Relaxed surfaces of CuGeAsTe (R3m)

Miller indices refer to the conventional cell with roughly a = 4.2 Å, c = 20.4 Å. A slab's termination, or an adsorbate's site, needn't be the most stable one. Unless it was free, the lattice is the bulk crystal's, which may come from another functional.

A (11-20) slab with H added as an adsorbate (5 As, 5 Cu, 5 Ge, 1 H and 5 Te atoms), relaxed in r2SCAN with the first 12 atoms held:
21
Lattice="7.1127 0 0 -2.3775 6.7141 0 0 0 22.4845" pbc="T T F"
Te 4.663 4.147 5.475
As 2.417 0.778 5.921
Cu -1.969 6.415 6.379
Ge 2.566 3.117 6.474
Cu 5.725 3.5 7.761
Te 5.996 0.952 7.886
Ge 3.536 0.09 7.986
As 0.925 4.239 7.955
Cu -0.026 0.083 9.992
As 2.206 0.81 9.992
Ge 2.205 3.364 9.992
Te 4.68 4.253 9.992
As 0.914 4.203 11.95
Ge 3.482 0.043 12.016
Te 5.957 0.932 12.076
Cu 5.768 3.489 12.198
Cu -2.063 6.322 13.582
Ge 2.226 3.158 13.809
As 2.299 0.725 14.001
Te 4.605 4.032 14.399
H 1.331 3.567 14.997

A (11-20) slab with H added as an adsorbate (5 As, 5 Cu, 5 Ge, 1 H and 5 Te atoms), relaxed in r2SCAN with the first 12 atoms held:
21
Lattice="7.1127 0 0 -2.3775 6.7141 0 0 0 22.4845" pbc="T T F"
Te 4.663 4.147 5.475
As 2.417 0.778 5.921
Cu -1.969 6.415 6.379
Ge 2.566 3.117 6.474
Cu 5.725 3.5 7.761
Te 5.996 0.952 7.886
Ge 3.536 0.09 7.986
As 0.925 4.239 7.955
Cu -0.026 0.083 9.992
As 2.206 0.81 9.992
Ge 2.205 3.364 9.992
Te 4.68 4.253 9.992
Ge 1.138 6.711 11.946
As 0.956 4.181 12.001
Te 5.948 0.889 12.115
Cu 5.793 3.454 12.147
Cu -2.129 6.24 13.666
As 2.143 0.89 13.79
Ge 2.142 3.404 14.115
Te 4.716 3.916 14.418
H 3.132 0.573 14.894

A (11-20) slab (5 As, 5 Cu, 5 Ge and 5 Te atoms), relaxed in r2SCAN with the first 12 atoms held:
20
Lattice="7.1127 0 0 -2.3775 6.7141 0 0 0 22.4845" pbc="T T F"
Te 4.663 4.147 5.475
As 2.417 0.778 5.921
Cu -1.969 6.415 6.379
Ge 2.566 3.117 6.474
Cu 5.725 3.5 7.761
Te 5.996 0.952 7.886
Ge 3.536 0.09 7.986
As 0.925 4.239 7.955
Cu -0.026 0.083 9.992
As 2.206 0.81 9.992
Ge 2.205 3.364 9.992
Te 4.68 4.253 9.992
Ge 3.531 0.088 12.001
As 0.927 4.238 12.028
Te 5.993 0.947 12.099
Cu 5.738 3.494 12.219
Ge 2.56 3.112 13.519
Cu -1.971 6.42 13.613
As 2.424 0.769 14.074
Te 4.668 4.142 14.501
